Relaxed structures: amorphous SiO2/HfO2 with an oxide layer of 75% La and 25% Be

Each slab has the added oxide between SiO2 below and HfO2 above. Learned potentials melted, quenched and relaxed it. DFT then relaxed only its middle, for up to 12 steps.

A slab (Be2Hf24La6O107Si24), relaxed in r2SCAN:
163
Lattice="10.5 0 0 0 10.5 0 0 0 29" pbc="T T F"
O 8.038 7.598 5.271
O 9.515 9.741 5.293
O 1.297 8.131 5.356
O 1.598 0.231 5.521
O 1.614 5.299 5.473
O 8.597 4.931 5.656
O 6.602 9.758 5.75
O 2.584 2.646 5.77
Si 8.099 9.102 5.901
Si 0.568 9.525 5.854
O 4.185 0.449 6.231
Si 8.619 6.443 6.235
Si 1.216 6.733 6.197
O 0.085 3.268 6.268
Si 1.607 3.85 6.278
Si 2.69 1.112 6.353
O 10.165 6.702 6.636
Si 9.147 3.828 6.732
O 7.977 2.748 6.898
Si 5.559 10.349 6.889
O 2.138 6.81 7.532
O 8.351 9.051 7.512
O 0.426 9.484 7.48
O 6.371 1.012 7.637
O 7.773 6.522 7.607
O 2.039 4.202 7.797
O 2.243 1.185 7.923
O 9.152 0.88 8.098
Si 7.746 1.691 8.093
O 5.19 9.317 8.121
O 9.245 4.48 8.24
Si 9.56 9.828 8.268
Si 2.451 5.575 8.545
Si 8.066 5.465 8.788
O 4.051 5.562 8.79
O 6.657 4.666 8.867
Si 2.405 1 9.506
O 7.402 1.899 9.687
Si 5.295 4.975 9.694
Si 4.779 9.39 9.683
O 1.463 5.739 9.801
O 9.737 9.277 9.784
O 3.618 10.489 9.769
O 0.969 0.577 10.078
O 4.832 3.531 10.146
O 8.483 6.326 10.094
O 6.195 9.925 10.28
O 2.8 2.22 10.47
O 4.187 8.177 10.596
Si 6.717 0.869 10.743
Si 0.438 9.745 10.797
O 1.661 8.729 10.942
O 5.761 5.736 11.027
Si 4.172 2.592 11.224
Si 1.121 5.812 11.374
O 5.413 1.515 11.492
Si 8.76 6.925 11.579
Si 2.966 8.083 11.726
O 0.667 4.338 11.849
O 10.375 6.82 11.818
O 7.787 0.601 11.918
O 2.457 6.522 12.001
O 8.301 8.438 12
O 10.266 10.082 12.244
Si 6.303 5.707 12.582
O 7.958 5.981 12.613
Si 8.663 9.902 12.643
O 3.868 3.016 12.726
O 5.559 6.928 13.239
O 3.139 8.739 13.17
Si 0.49 3.839 13.421
O 6.289 4.3 13.378
O 1.45 2.481 13.57
Be 2.955 2.223 13.69
O 9.517 3.397 13.948
La 6.138 2.122 14.004
O 1.089 5.11 14.23
O 8.513 10.248 14.18
La 1.079 7.64 14.632
O 3.819 1.818 14.909
La 4.775 8.02 14.993
La 10.302 1.242 15.075
La 8.095 5.031 15.538
O 2.892 6.708 15.502
La 2.89 4.402 15.62
O 6.672 3.04 15.922
O 0.79 9.798 15.871
O 5.302 10.256 15.88
O 6.294 6.383 15.974
Be 4.341 0.958 16.075
O 1.052 2.95 16.11
O 10.186 6.787 16.231
O 4.56 1.463 17.526
O 9.93 1.23 17.556
O 4.665 4.647 17.598
O 4.597 8.124 17.604
O 9.901 4.543 17.729
O 7.117 1.114 17.842
O 1.984 4.735 17.786
O 7.261 4.752 17.827
O 7.14 8.274 17.774
O 1.982 1.153 17.869
Hf 5.996 2.976 17.949
Hf 0.608 6.301 17.929
O 1.677 8.122 17.851
Hf 5.864 9.92 17.89
Hf 0.81 10.02 17.882
Hf 5.882 6.44 17.964
Hf 0.672 2.894 18.055
O 9.647 9.707 19.028
Hf 8.554 1.118 19.221
O 9.631 6.585 19.242
Hf 3.216 8.147 19.241
Hf 3.365 1.254 19.313
Hf 8.596 4.623 19.321
Hf 3.37 4.691 19.318
O 4.438 9.981 19.317
Hf 8.35 8.187 19.359
O 4.521 2.962 19.524
O 4.422 6.435 19.474
O 9.677 2.834 19.55
O 7.196 2.949 19.676
O 1.962 2.964 19.729
O 7.13 6.441 19.738
O 1.938 9.901 19.734
O 1.908 6.403 19.75
O 7.174 9.935 19.777
O 3.075 1.179 21.404
O 8.325 1.179 21.408
O 3.072 4.679 21.406
O 8.325 4.679 21.41
O 3.075 8.179 21.403
O 8.326 8.178 21.408
O 0.546 1.179 21.596
O 5.797 1.179 21.601
O 0.545 4.68 21.601
O 5.795 4.677 21.6
O 0.546 8.18 21.6
O 5.799 8.178 21.599
Hf 1.661 2.93 21.887
Hf 6.912 2.929 21.893
Hf 1.66 6.431 21.887
Hf 6.911 6.427 21.891
Hf 1.662 9.929 21.885
Hf 6.913 9.929 21.89
Hf 4.325 1.177 22.99
Hf 9.578 1.178 22.991
Hf 4.324 4.677 22.991
Hf 9.575 4.678 22.994
Hf 4.325 8.178 22.987
Hf 9.576 8.179 22.993
O 0.223 2.927 23.414
O 3.03 2.931 23.362
O 5.472 2.928 23.417
O 8.281 2.931 23.367
O 0.222 6.429 23.415
O 3.028 6.434 23.361
O 5.47 6.427 23.413
O 8.279 6.43 23.366
O 0.223 9.929 23.413
O 3.03 9.932 23.36
O 5.472 9.927 23.413
O 8.281 9.931 23.365

A slab (Be2Hf24La6O107Si24), relaxed in r2SCAN:
163
Lattice="10.5 0 0 0 10.5 0 0 0 29" pbc="T T F"
O 3.55 8.438 5.204
O 6.117 7.909 5.265
O 8.722 7.001 5.436
O 0.806 8.001 5.398
O 2.307 5.9 5.645
Si 2.321 7.546 5.826
O 5.354 0.035 5.863
O 6.654 5.325 5.906
Si 4.986 8.916 5.89
Si 7.18 6.887 5.996
O 6.625 2.439 6.267
Si 10.06 7.42 6.302
O 7.717 10.283 6.731
Si 6.469 0.862 6.787
O 0.992 3.598 6.839
Si 6.401 3.985 6.848
Si 1.484 5.181 6.893
O 0.138 6.085 7.063
O 4.889 4.062 7.418
O 2.421 7.739 7.44
O 9.618 8.591 7.354
O 7.299 7.582 7.481
O 4.834 8.659 7.496
Si 8.091 9.01 7.719
O 7.447 4.266 8.048
O 2.571 5.163 8.119
Si 1.266 2.675 8.173
O 0.709 1.144 8.286
Si 3.432 8.661 8.291
O 2.777 10.134 8.283
O 6.251 1.048 8.412
O 2.889 2.609 8.364
Si 3.678 4.028 8.485
Si 1.526 0.118 9.213
O 9.463 5.289 9.168
O 8.208 9.454 9.283
Si 8.245 4.271 9.412
O 0.863 3.583 9.488
O 0.438 9.496 9.598
O 8.78 2.752 9.693
O 3.375 7.912 9.753
O 4.287 4.346 9.94
Si 5.839 0.793 9.969
Si 0.283 4.993 10.05
O 1.185 6.313 9.981
O 4.508 1.679 10.129
Si 9.473 9.621 10.293
O 2.005 0.872 10.561
O 5.474 9.849 10.628
Si 2.415 7.044 10.762
O 6.93 1.469 10.929
O 7.662 4.741 10.88
O 9.398 0.564 11.038
Si 8.461 1.875 11.028
Si 3.349 1.516 11.208
O 9.486 8.467 11.434
Si 3.914 4.416 11.533
O 10.261 4.741 11.573
O 3.064 5.832 11.629
O 3.005 3.001 11.814
O 1.696 8.108 11.762
Si 8.742 4.45 12.083
Si 5.044 9.712 12.263
O 3.779 0.448 12.364
O 8.686 2.82 12.357
Si 0.232 8.286 12.446
O 5.034 4.539 12.631
O 4.515 8.284 12.719
O 6.146 10.321 13.247
O 0.101 6.952 13.374
O 8.51 5.262 13.451
O 0.456 9.475 13.521
La 1.853 1.324 14.179
La 4.828 6.278 14.179
Si 9.456 6.312 14.375
Hf 1.794 8.361 14.77
O 2.671 6.678 14.877
O 8.648 7.578 14.914
O 2.925 9.908 14.994
O 10.26 1.465 15.107
La 5.219 0.33 15.285
O 3.5 2.24 15.322
O 10.157 5.332 15.429
La 8.827 3.221 15.633
O 6.748 5.957 15.711
La 9.012 9.965 15.811
O 7.192 1.568 15.999
Be 7.474 7.37 16.005
O 6.678 8.849 16.01
O 4.242 4.886 16.155
O 0.602 8.434 16.305
Be 3.857 3.316 16.439
La 1.46 5.391 17.119
Hf 5.877 5.118 17.325
O 5.108 3.089 17.488
O 10.332 3.255 17.503
O 2.591 3.334 17.643
O 8.063 7.431 17.593
O 5.336 0.089 17.736
O 7.633 3.699 17.749
O 0.014 0.183 17.756
O 5.337 7.087 17.793
O 2.538 0.182 17.889
O 2.521 7.324 17.871
O 7.896 10.485 17.914
Hf 6.582 1.772 18.098
Hf 6.469 8.798 18.116
Hf 1.185 1.843 18.233
Hf 1.38 9.014 18.162
O 10.224 5.531 18.823
Hf 9.115 3.745 19.241
O 5.055 5.146 19.239
Hf 3.91 6.985 19.329
Hf 8.98 7.024 19.343
O 10.275 8.694 19.325
Hf 3.966 0.093 19.383
Hf 9.207 0.084 19.41
Hf 3.86 3.524 19.363
O 5.094 1.814 19.628
O 4.992 8.827 19.562
O 7.829 1.868 19.723
O 10.313 1.906 19.674
O 2.502 1.87 19.831
O 2.61 5.285 19.759
O 7.744 8.82 19.833
O 7.884 5.352 19.852
O 2.513 8.932 19.859
O 3.704 0.091 21.468
O 8.957 0.093 21.472
O 3.701 3.601 21.474
O 8.95 3.598 21.472
O 3.702 7.09 21.473
O 8.95 7.095 21.472
O 1.177 0.094 21.671
O 6.427 0.092 21.661
O 1.171 3.594 21.663
O 6.422 3.595 21.666
O 1.172 7.093 21.663
O 6.423 7.093 21.669
Hf 7.54 1.845 21.949
Hf 2.288 1.845 21.953
Hf 2.291 5.344 21.955
Hf 7.54 5.344 21.955
Hf 2.291 8.842 21.95
Hf 7.543 8.843 21.954
Hf 4.956 0.091 23.052
Hf 10.204 0.092 23.059
Hf 4.953 3.594 23.059
Hf 10.202 3.594 23.057
Hf 4.954 7.092 23.06
Hf 10.205 7.093 23.058
O 3.657 1.846 23.424
O 8.904 1.847 23.425
O 3.658 5.351 23.433
O 8.909 5.351 23.43
O 3.66 8.844 23.423
O 8.911 8.845 23.429
O 0.847 1.845 23.482
O 6.098 1.841 23.474
O 0.852 5.341 23.48
O 6.102 5.34 23.484
O 0.853 8.841 23.48
O 6.103 8.845 23.481

A slab (Be2Hf24La6O107Si24), relaxed in r2SCAN:
163
Lattice="10.5 0 0 0 10.5 0 0 0 29" pbc="T T F"
O 10.174 3.996 5.317
O 0.719 6.55 5.385
O 10.313 9.225 5.478
O 7.575 3.194 5.619
O 9.475 1.37 5.709
O 2.319 4.42 5.696
O 6.128 1.006 5.795
Si 0.816 5 5.95
Si 9.132 2.937 6.026
O 4.923 3.544 5.97
Si 0.765 8.012 6.089
O 2.261 8.677 6.149
O 4.152 6.164 6.238
Si 6.217 2.586 6.296
Si 10.264 0.127 6.362
O 5.412 8.695 6.372
O 3.888 0.28 6.549
Si 3.755 4.588 6.469
O 1.303 0.606 6.578
Si 5.433 10.312 6.69
Si 2.505 10.096 6.951
Si 4.936 7.294 7.115
O 0.504 5.069 7.548
O 9.269 3.171 7.63
O 6.242 6.45 7.562
O 0.287 7.834 7.633
O 9.679 10.195 7.825
O 6.409 2.52 7.922
O 3.454 4.271 8.032
O 8.171 8.088 7.983
O 6.099 10.469 8.172
Si 9.75 4.507 8.415
O 4.032 7.667 8.419
Si 9.619 8.668 8.383
O 8.523 5.543 8.541
O 2.544 9.824 8.543
Si 7.463 6.754 8.554
Si 6.594 1.3 8.983
O 8.174 1.222 9.41
Si 3.13 8.581 9.404
Si 3.633 4.372 9.625
O 10.066 4.167 9.987
O 6.862 7.034 10.009
O 9.646 8.569 9.995
O 5.013 4.879 10.129
O 5.598 1.417 10.212
O 1.942 7.748 10.177
O 2.366 5.187 10.316
O 3.3 2.897 10.356
O 7.364 3.868 10.435
O 3.995 9.12 10.68
Si 9.048 0.935 10.754
Si 8.782 3.832 11.045
O 10.466 0.218 11.143
Si 4.561 2.215 11.174
Be 6.048 4.357 11.195
Si 2.206 6.536 11.24
O 9.312 2.354 11.507
O 7.986 0.021 11.577
Si 6.973 6.956 11.596
O 3.614 6.878 11.977
Hf 9.288 8.991 12.036
O 3.982 1.057 12.092
O 5.463 3.142 12.107
La 1.1 3.754 12.074
O 8.474 7.185 12.11
O 5.985 8.141 12.139
Si 4.387 8.29 12.055
O 6.557 5.53 12.225
O 9.106 4.591 12.448
O 1.141 6.084 12.355
La 2.03 0.11 12.668
La 6.192 0.562 13.112
Be 7.777 5.139 13.131
O 3.964 9.18 13.319
O 0.262 8.987 13.48
O 1.441 2.163 13.55
O 8.063 9.26 13.693
O 7.804 5.372 14.591
La 10.128 5.977 14.855
O 3.73 1.311 14.992
O 2.933 4.056 15.121
Si 0.427 9.376 15.096
O 1.726 10.323 15.121
O 6.333 0.153 15.233
O 4.857 6.046 15.301
Hf 2.134 2.253 15.491
O 0.145 3.73 15.61
Hf 7.745 9.27 15.625
La 4.134 9.674 15.729
O 9.698 10.288 15.697
O 0.551 8.013 15.929
Si 3.975 4.909 16.019
Hf 6.729 6.149 16.129
O 8.513 7.332 16.094
O 6.125 8.225 16.262
O 5.254 3.933 16.552
O 10.391 5.818 17.2
O 7.99 4.876 17.315
O 3.133 5.474 17.292
O 0.943 1.704 17.449
Hf 9.946 3.856 17.434
O 8.705 2.148 17.488
O 3.544 2.389 17.584
Hf 9.748 0.404 17.747
O 8.325 9.381 17.659
Si 5.116 2.848 17.781
Hf 9.874 7.637 17.889
O 3.889 9.128 17.914
O 5.954 1.441 17.965
O 6.033 6.47 18.166
O 0.541 9.481 18.275
La 6.059 8.635 18.743
O 0.92 3.929 18.853
O 5.967 3.645 18.999
O 1.016 7.202 19.043
Hf 7.505 2.104 19.125
Hf 2.202 2.243 19.086
Hf 7.312 5.34 19.137
Hf 2.255 5.565 19.05
Hf 2.324 8.918 19.146
O 8.529 7.06 19.383
O 2.897 0.364 19.641
O 8.749 0.559 19.578
O 8.619 3.764 19.612
O 3.312 3.841 19.687
O 3.467 7.243 19.682
O 2.106 2.054 21.252
O 7.357 2.056 21.257
O 2.097 5.54 21.255
O 7.347 5.54 21.257
O 2.104 9.043 21.254
O 7.356 9.043 21.255
O 4.631 2.049 21.449
O 9.88 2.045 21.447
O 9.88 9.04 21.443
O 4.623 5.548 21.456
O 9.874 5.542 21.451
O 4.626 9.045 21.45
Hf 3.516 0.298 21.738
Hf 8.767 0.292 21.737
Hf 3.51 3.796 21.742
Hf 8.757 3.792 21.742
Hf 3.51 7.295 21.742
Hf 8.762 7.291 21.739
Hf 0.848 2.045 22.834
Hf 6.099 2.048 22.839
Hf 0.843 5.54 22.838
Hf 6.094 5.545 22.842
Hf 0.847 9.04 22.834
Hf 6.097 9.045 22.836
O 2.138 0.297 23.203
O 7.39 0.297 23.203
O 2.134 3.794 23.213
O 7.384 3.796 23.218
O 2.135 7.293 23.209
O 7.387 7.293 23.208
O 4.95 0.296 23.265
O 10.199 0.29 23.262
O 4.943 3.796 23.271
O 10.193 3.792 23.268
O 4.945 7.3 23.272
O 10.195 7.293 23.267

A slab (Be2Hf24La6O107Si24), relaxed in r2SCAN:
163
Lattice="10.5 0 0 0 10.5 0 0 0 29" pbc="T T F"
O 3.506 0.895 5.15
O 6.03 0.002 5.277
O 0.724 1.404 5.3
O 8.492 1.073 5.378
O 3.828 8.836 5.589
Si 4.524 10.298 5.813
Si 2.151 1.126 6.033
Si 7.138 0.727 6.223
Si 9.848 1.529 6.157
O 7.426 4.479 6.206
O 1.508 7.546 6.151
O 4.62 3.964 6.262
O 1.972 4.996 6.359
O 9.909 5.659 6.441
O 9.697 3.078 6.564
Si 2.565 8.672 6.633
O 6.497 2.115 6.793
Si 0.924 6.165 6.824
O 1.912 10.171 6.755
O 2.488 2.455 6.929
Si 6.124 3.7 6.865
Si 3.104 3.962 6.929
Si 8.919 4.444 6.912
O 7.571 10.186 7.407
O 4.598 0.019 7.451
O 9.974 0.565 7.471
O 3.237 8.404 8.108
Si 8.942 10.105 8.289
O 6.092 4.233 8.409
O 3.309 4.565 8.395
O 0.801 6.593 8.394
O 8.658 4.427 8.531
O 9.435 8.549 8.523
Si 4.135 9.627 8.736
Si 0.067 7.689 9.337
Si 7.333 4.069 9.424
O 2.997 0.045 9.49
O 9.098 0.27 9.785
O 5.285 9.211 9.757
O 7.058 2.546 10.014
O 4.324 2.689 9.957
Si 3.422 4.05 9.952
O 1.269 8.575 9.959
O 9.814 6.905 10.529
O 7.029 5.097 10.649
Si 2.082 9.805 10.616
O 2.003 3.767 10.718
Si 5.643 2.275 10.826
O 4.265 5.185 10.839
Si 9.871 0.725 11.178
O 10.223 2.341 11.209
O 0.946 0.183 11.306
Si 5.045 9.71 11.304
O 5.451 0.781 11.367
Si 5.71 4.921 11.624
O 3.39 9.37 11.595
Si 0.789 3.421 11.792
O 10.391 4.767 11.995
Si 10.301 6.387 11.982
O 5.679 3.342 12.053
O 5.869 8.882 12.342
O 8.977 0.186 12.377
O 1.205 7.076 12.418
O 5.82 5.856 12.899
La 3.647 7.289 13.118
O 9.321 6.906 13.185
O 1.4 3.021 13.257
La 7.564 9.74 13.888
O 2.194 8.993 14.177
Hf 0.572 7.881 14.286
La 7.626 5.498 14.474
O 3.501 2.042 14.662
Si 1.918 2.405 14.696
O 4.952 8.331 14.702
O 6.707 3.408 14.811
O 2.329 6.505 14.867
O 6.119 0.753 15.087
O 1.113 1.079 15.139
O 9.81 9.319 15.104
O 8.585 1.546 15.201
O 7.343 7.651 15.489
Si 7.068 1.991 15.559
La 3.677 10.154 15.584
O 5.53 5.893 15.723
O 10.467 6.728 15.828
Si 5.734 7.506 15.868
O 1.868 3.436 15.988
La 4.542 3.693 16.048
Hf 9.995 0.57 16.228
Hf 1.796 6.465 16.755
O 6.783 2.45 17.11
O 2.628 8.298 17.162
O 5.268 8.259 17.184
O 3.205 5.153 17.431
La 9.1 8.051 17.374
O 8.255 10.267 17.381
O 10.494 2.001 17.699
O 0.468 9.977 17.768
O 3.915 10.476 17.876
O 7.751 4.97 18.034
Hf 1.604 3.17 18.07
O 0.358 4.895 18.071
O 0.676 7.545 18.289
Be 1.522 8.891 18.283
O 3.755 2.886 18.353
Be 9.233 4.898 18.717
O 7.341 8.055 18.845
Hf 4.052 8.308 18.813
Hf 7.31 2.887 19.024
Hf 7.345 10.155 19.236
Hf 3.932 4.996 19.344
O 5.193 6.592 19.253
Hf 10.495 0.609 19.402
O 8.591 1.366 19.447
Hf 3.912 1.016 19.454
O 5.959 1.396 19.466
O 1.839 1.597 19.464
Hf 7.178 6.219 19.544
O 9.263 6.357 19.498
O 2.729 6.724 19.462
Hf 0.794 6.116 19.674
O 2.297 9.321 19.708
O 8.988 3.856 19.883
O 5.801 4.149 19.859
O 2.028 4.277 19.89
O 5.398 9.414 19.903
O 9.231 9.474 19.916
O 0.367 0.093 21.51
O 3.862 0.091 21.514
O 7.366 0.092 21.515
O 0.368 5.342 21.506
O 3.853 5.343 21.506
O 7.358 5.342 21.502
O 0.368 2.816 21.708
O 3.865 2.815 21.706
O 7.369 2.817 21.703
O 0.361 8.067 21.701
O 3.861 8.067 21.707
O 7.362 8.066 21.698
Hf 2.116 3.933 21.994
Hf 5.615 3.932 21.988
Hf 9.119 3.931 21.99
Hf 2.111 9.184 21.994
Hf 5.613 9.184 21.998
Hf 9.113 9.184 21.994
Hf 0.367 1.345 23.098
Hf 3.867 1.347 23.097
Hf 7.368 1.349 23.097
Hf 0.361 6.598 23.091
Hf 3.859 6.594 23.091
Hf 7.36 6.596 23.087
O 2.114 0.053 23.469
O 5.616 0.054 23.471
O 9.12 0.053 23.467
O 2.118 2.496 23.524
O 5.619 2.496 23.517
O 9.117 2.497 23.524
O 2.112 5.304 23.468
O 5.608 5.303 23.457
O 9.112 5.306 23.458
O 2.108 7.746 23.521
O 5.613 7.743 23.519
O 9.109 7.746 23.518

A slab (Be2Hf24La6O107Si24), relaxed in r2SCAN:
163
Lattice="10.5 0 0 0 10.5 0 0 0 29" pbc="T T F"
O 4.682 3.587 5.266
O 5.248 6.187 5.343
O 3.889 1.062 5.35
O 7.399 4.626 5.378
O 4.439 8.883 5.44
O 2.062 2.992 5.703
O 0.279 1.008 5.782
Si 5.783 4.693 5.761
Si 3.622 2.554 5.989
O 9.86 3.636 5.954
O 8.658 9.953 6.039
O 9.553 6.292 6.112
Si 5.192 7.603 6.138
Si 4.602 10.347 6.147
O 6.201 0.14 6.315
Si 0.587 2.57 6.275
Si 8.778 4.847 6.278
O 6.732 8.081 6.415
O 0.325 8.695 6.55
Si 10.162 10.208 6.58
Si 7.301 9.563 6.817
Si 10.303 7.266 7.203
O 5.727 4.439 7.354
O 4.367 7.405 7.508
O 3.867 2.398 7.609
O 4.069 10.345 7.692
O 8.222 4.952 7.825
O 1.017 6.368 7.819
O 0.714 2.523 7.89
O 10.142 0.188 8.134
O 9.318 7.638 8.448
O 7.586 9.566 8.42
Si 6.739 4.906 8.511
Si 4.22 1.172 8.634
Si 10.347 1.604 8.901
Si 4.479 6.776 8.982
O 8.987 2.393 9.091
O 3.199 5.77 9.171
O 6.007 6.215 9.152
Si 8.793 8.93 9.229
Si 1.581 5.96 9.321
O 2.83 1.112 9.405
O 6.787 3.762 9.615
O 5.415 1.301 9.734
O 0.958 4.634 10.069
O 4.209 7.958 10.092
Si 8.163 3.198 10.235
O 0.494 1.049 10.3
O 1.096 7.216 10.25
O 8.952 4.548 10.67
O 8.987 9.276 10.684
Si 2.088 0.845 10.773
Si 6.043 1.633 11.246
O 7.667 1.959 11.161
O 2.625 9.851 11.253
Si 10.443 4.518 11.384
Si 3.562 8.516 11.489
O 2.346 2.068 11.751
Si 1.026 7.261 11.901
O 5.412 2.925 11.962
O 6.036 0.337 12.179
O 2.64 7.378 12.249
O 0.425 5.777 12.341
O 10.194 3.303 12.389
O 0.213 8.361 12.647
O 4.77 8.642 12.566
La 9.508 10.258 12.829
O 5.458 5.326 13.166
Si 5.928 3.805 13.259
Si 5.904 9.639 13.277
Si 2.262 1.909 13.395
O 7.58 3.678 13.413
Be 9.112 3.354 13.519
O 7.321 8.914 13.468
O 0.994 0.894 13.643
O 3.693 1.232 13.697
O 2.041 3.288 14.191
La 4.652 6.815 14.62
O 5.388 3.16 14.667
O 5.299 9.944 14.743
O 9.6 3.209 14.985
La 0.899 4.999 15.121
O 9.485 10.03 15.052
Hf 4.657 1.331 15.418
La 8.177 8.306 15.799
O 2.863 6.107 15.87
La 0.387 1.061 15.965
La 7.505 3.49 15.967
O 6.632 1.388 16.134
O 6.301 6.646 16.137
O 2.799 1.242 16.202
O 9.927 6.547 16.157
O 4.706 2.164 17.741
O 1.097 4.749 17.682
O 7.749 9.8 17.673
O 1.406 10.001 17.663
O 4.753 4.865 17.812
O 7.962 4.757 17.851
Hf 2.933 5.982 17.904
O 4.729 10.218 17.856
O 8.184 7.268 18.015
Hf 6.558 0.964 18.106
O 8.517 1.949 18.091
Hf 2.929 0.946 18.171
O 0.853 1.897 18.215
Hf 6.337 6.257 18.215
Hf 10.052 6.333 18.188
O 4.326 7.387 18.308
O 1.457 7.289 18.415
Be 9.897 1.419 18.999
Hf 1.018 9.079 19.337
Hf 1.127 3.539 19.433
Hf 4.698 3.555 19.352
Hf 8.13 8.854 19.39
Hf 4.794 8.991 19.419
Hf 8.201 3.545 19.479
O 2.933 2.448 19.583
O 6.45 2.473 19.551
O 6.41 7.749 19.643
O 9.903 7.864 19.595
O 9.88 10.42 19.708
O 2.883 4.995 19.769
O 9.915 5.042 19.788
O 2.917 10.006 19.827
O 6.37 5.002 19.887
O 6.438 10.274 19.885
O 9.912 2.567 20.06
O 1.152 3.886 21.523
O 4.65 3.886 21.523
O 8.146 3.888 21.526
O 1.161 9.137 21.52
O 4.662 9.136 21.524
O 8.157 9.138 21.52
O 1.154 1.166 21.713
O 4.655 1.164 21.72
O 8.154 1.168 21.717
O 1.155 6.415 21.717
O 4.657 6.415 21.72
O 8.156 6.416 21.718
Hf 2.904 0.052 22.003
Hf 6.405 0.051 22.006
Hf 9.904 0.053 21.999
Hf 2.905 5.302 22.004
Hf 6.404 5.301 22.008
Hf 9.904 5.302 22.006
Hf 1.152 2.637 23.107
Hf 4.651 2.639 23.109
Hf 8.151 2.638 23.11
Hf 1.158 7.89 23.105
Hf 4.659 7.889 23.11
Hf 8.158 7.889 23.107
O 2.899 1.494 23.529
O 6.403 1.491 23.534
O 9.904 1.49 23.53
O 2.9 3.937 23.481
O 6.395 3.934 23.484
O 9.897 3.933 23.48
O 2.907 6.745 23.529
O 6.409 6.742 23.535
O 9.908 6.743 23.534
O 2.909 9.188 23.481
O 6.41 9.185 23.483
O 9.907 9.185 23.472

A slab (Be2Hf24La6O107Si24), relaxed in r2SCAN:
163
Lattice="10.5 0 0 0 10.5 0 0 0 29" pbc="T T F"
O 6.951 3.549 5.293
O 6.337 0.711 5.363
O 8.089 6.135 5.619
O 4.456 2.57 5.664
O 9.718 8.455 5.676
Si 6.037 2.273 5.805
O 7.079 8.586 5.845
O 1.895 8.942 5.827
O 0.237 0.528 5.97
Si 8.378 7.651 6.211
O 2.039 2.406 6.3
Si 7.242 4.876 6.266
Si 0.393 9.435 6.269
O 4.548 9.423 6.335
Si 6.135 9.835 6.285
O 3.613 6.975 6.355
O 5.799 5.492 6.659
Si 3.227 8.515 6.682
O 9.952 2.892 6.791
Si 0.662 1.818 6.876
Si 3.451 2.865 6.92
O 3.433 4.455 7.202
Si 4.321 5.8 7.225
O 6.229 2.314 7.402
O 8.01 4.345 7.61
O 8.595 7.397 7.798
O 6.647 10.227 7.782
O 0.296 9.447 7.882
Si 8.977 3.139 8.074
O 3.767 2.085 8.337
O 2.76 8.645 8.256
Si 6.831 1.205 8.403
O 0.946 1.65 8.487
O 8.358 1.677 8.505
O 4.397 6.359 8.722
Si 1.286 8.733 8.944
O 0.512 7.299 9.12
Si 9.355 7.414 9.241
O 9.834 3.533 9.377
O 5.919 1.412 9.753
Si 4.304 1.725 9.816
Si 0.557 2.538 9.78
O 1.809 3.497 10.054
O 9.089 8.798 10.068
O 8.924 6.145 10.151
Si 4.232 6.596 10.312
O 1.524 9.399 10.378
O 3.7 0.381 10.49
O 3.691 8.093 10.602
O 3.096 5.519 10.835
O 4.14 2.963 10.905
O 0.321 1.539 10.98
Si 3.006 9.543 11.103
Si 2.798 3.939 11.225
O 5.423 6.384 11.375
Si 9.291 5.936 11.736
Si 8.966 8.937 11.711
O 8.283 1.571 11.781
O 0.097 5.079 12.113
O 7.454 8.952 12.101
Si 9.778 1.275 12.207
O 9.692 7.5 12.22
O 9.89 10.107 12.417
O 7.99 5.4 12.47
La 1.694 7.179 12.472
O 2.801 9.334 12.645
La 6.252 1.787 12.659
O 2.263 3.808 12.727
Si 5.221 6.392 13.025
Be 0.538 3.852 13.236
Be 6.463 8.994 13.236
O 10.355 2.3 13.361
O 5.778 4.898 13.515
O 3.683 6.324 13.547
O 5.879 7.651 13.764
O 6.046 10.337 13.809
Si 7.399 4.805 13.869
O 7.836 3.282 14.053
O 5.227 2.321 14.62
O 1.285 7.508 14.559
O 0.185 4.426 14.733
La 3.67 3.883 14.905
O 8.856 0.69 15.076
O 7.711 5.698 15.132
O 2.327 2.185 15.319
Hf 9.307 2.548 15.332
La 10.338 9.457 15.678
Hf 0.552 6.088 15.803
La 3.711 7.793 15.844
La 6.266 0.652 15.962
O 9.472 7.361 15.974
O 2.509 5.537 16.404
Si 1.82 1.607 16.692
Hf 7.564 6.996 16.678
O 1.802 10.484 16.722
O 7.879 2.548 16.795
O 5.568 6.487 16.801
O 0.223 2.127 16.905
O 4.912 9.458 16.877
O 1.744 7.847 17.133
O 7.571 9.003 17.262
O 0.175 5.663 17.732
O 5.382 2.105 17.863
O 2.51 2.282 18.009
O 10.157 9.529 17.964
O 7.609 5.714 18.163
Hf 2.197 6.015 18.462
O 3.878 7.28 18.605
Hf 1.581 9.343 18.624
Hf 7.384 2.396 18.702
O 3.789 4.651 18.745
Hf 5.513 5.9 18.798
Hf 5.021 9.242 18.872
O 8.885 1.083 19.035
Hf 0.077 2.345 19.031
Hf 8.484 9.458 19.028
Hf 4.109 2.717 19.134
O 3.375 10.193 19.069
O 8.919 3.668 19.183
Hf 9.402 5.691 19.242
O 6.505 0.227 19.393
O 8.923 7.579 19.401
O 6.135 3.934 19.541
O 1.087 4.142 19.545
O 6.245 7.65 19.54
O 1.006 0.649 19.574
O 1.293 7.493 19.577
O 10.256 2.302 21.147
O 10.256 5.802 21.148
O 10.257 9.301 21.149
O 5.005 2.302 21.153
O 5.005 5.801 21.154
O 5.006 9.301 21.153
O 2.283 2.297 21.349
O 7.531 2.297 21.349
O 2.283 5.797 21.347
O 7.532 5.798 21.348
O 2.284 9.297 21.345
O 7.534 9.296 21.349
Hf 1.171 0.547 21.632
Hf 6.42 0.546 21.638
Hf 1.171 4.047 21.632
Hf 6.419 4.047 21.637
Hf 1.171 7.547 21.631
Hf 6.42 7.547 21.637
Hf 3.756 2.296 22.738
Hf 9.008 2.296 22.733
Hf 3.755 5.796 22.737
Hf 9.007 5.797 22.734
Hf 3.756 9.295 22.736
Hf 9.008 9.295 22.735
O 5.052 0.549 23.11
O 10.303 0.55 23.105
O 5.052 4.049 23.111
O 10.303 4.048 23.104
O 5.051 7.55 23.111
O 10.304 7.55 23.106
O 2.611 0.546 23.16
O 7.863 0.546 23.161
O 2.611 4.048 23.159
O 7.863 4.047 23.159
O 2.61 7.546 23.159
O 7.862 7.546 23.162
